Relaxed structures from a DFT study of the aqueous cleavage of the Si-O bond of Si(OSiH3)(OH)F-OSiH3 (a cluster model of SiO2) by HF with H3O⁺; 3 further explicit waters, its parts already together

They can include metastable forms and fragments. Learned potentials proposed many of the starting structures.

The reactants' complex (2 F, 17 H, 7 O and 3 Si atoms, charge +1, singlet), relaxed in B3LYP-D4 in a continuum of water:
29
pbc="F F F"
O -1.561 -0.427 -0.922
Si -1.318 0.968 -0.127
F -2.703 1.773 -0.211
O -0.976 0.739 1.412
Si -0.766 0.392 3.006
O -0.158 1.862 -0.818
Si 0.25 2.711 -2.196
F 0.465 -2.536 1.556
O 1.969 -1.289 -0.113
O 2.319 1.133 0.56
O 0.561 -1.281 -2.328
O -1.727 -2.662 0.64
H -0.837 -0.761 -1.518
H 0.68 0.214 3.265
H -1.511 -0.841 3.341
H -1.285 1.527 3.803
H 1.373 3.6 -1.833
H -0.922 3.49 -2.65
H 0.665 1.745 -3.239
H 1.389 -1.76 0.56
H 2.109 -0.306 0.191
H 1.502 1.597 0.296
H 1.469 -1.284 -0.993
H -1.814 -1.862 0.063
H 2.388 1.253 1.521
H 0.498 -2.151 -2.756
H 0.873 -0.669 -3.017
H -0.521 -2.6 1.177
H -2.407 -2.573 1.329

The products' complex (2 F, 17 H, 7 O and 3 Si atoms, charge +1, singlet), relaxed in B3LYP-D4 in a continuum of water:
29
pbc="F F F"
O -1.67 1.31 1.159
Si -2.345 0.298 0.109
F -2.664 -1.108 0.8
O -1.496 0.059 -1.215
Si -1.15 -0.466 -2.745
O 0.723 -1.6 0.761
Si 0.102 -3.092 0.391
F -3.767 0.914 -0.273
O 0.016 3.358 0.123
O 1.907 1.861 0.937
O 2.412 -0.074 -0.756
O 0.428 0.394 2.484
H -0.928 0.994 1.753
H -1.385 0.654 -3.683
H -2.023 -1.612 -3.082
H 0.272 -0.87 -2.771
H 1.194 -4.068 0.149
H -0.753 -3.028 -0.82
H -0.7 -3.504 1.563
H 3.34 -0.36 -0.787
H 1.195 2.5 0.539
H 0.543 -0.483 2.031
H -0.064 3.434 -0.842
H 2.148 1.181 0.227
H 1.417 1.334 1.654
H -0.736 2.794 0.405
H 2.15 0.061 -1.682
H 0.503 0.253 3.44
H 1.329 -1.136 0.132

An intermediate (2 F, 17 H, 7 O and 3 Si atoms, charge +1, singlet), relaxed in B3LYP-D4 in a continuum of water:
29
pbc="F F F"
O 1.719 1.344 -0.021
Si 0.275 1.212 -0.898
F 1.12 1.584 -2.332
O -0.742 2.494 -1.131
Si -2.037 3.122 -0.325
O -0.154 -0.299 -1.514
Si -0.064 -0.84 -3.095
F -0.48 0.823 0.595
O 2.264 0.098 2.054
O 1.655 -2.395 1.582
O -2.247 -0.971 1.683
O -0.594 -2.213 0.213
H 2.511 1.548 -0.543
H -3.121 2.118 -0.19
H -2.531 4.265 -1.13
H -1.646 3.609 1.02
H -0.764 -2.145 -3.094
H 1.341 -1.038 -3.514
H -0.754 0.099 -4.005
H -2.174 -1.119 2.64
H 2.013 0.651 1.179
H -0.423 -1.474 -0.461
H 1.725 0.426 2.797
H 2.366 -2.83 1.079
H 1.554 -2.922 2.394
H 2.026 -0.879 1.903
H -1.805 -0.115 1.514
H -1.296 -1.823 0.869
H 0.263 -2.334 0.731

An intermediate (2 F, 17 H, 7 O and 3 Si atoms, charge +1, singlet), relaxed in B3LYP-D4 in a continuum of water:
29
pbc="F F F"
O 1.785 -0.411 0.665
Si 1.689 1.118 0.004
F 3.307 1.126 -0.447
O 1.127 1.403 -1.512
Si 1.719 1.582 -3.047
O -0.101 1.108 0.521
Si -1.436 1.339 -0.502
F 1.906 2.374 1.012
O -0.535 0.716 2.95
O -0.035 -2.237 0.808
O -0.907 -2.696 -1.553
O -1.98 -1.543 2.408
H 2.664 -0.821 0.636
H 0.548 1.784 -3.93
H 2.614 2.761 -3.119
H 2.456 0.365 -3.458
H -1.478 0.285 -1.532
H -2.593 1.208 0.41
H -1.398 2.688 -1.095
H -1.047 1.427 3.367
H -0.384 -2.399 -0.146
H -1.128 -0.074 2.936
H -0.289 0.979 1.551
H 0.653 -1.488 0.777
H -0.807 -1.967 1.405
H -0.261 -3.186 -2.089
H -1.077 -1.878 -2.049
H -2.196 -2.223 3.069
H -2.818 -1.34 1.96
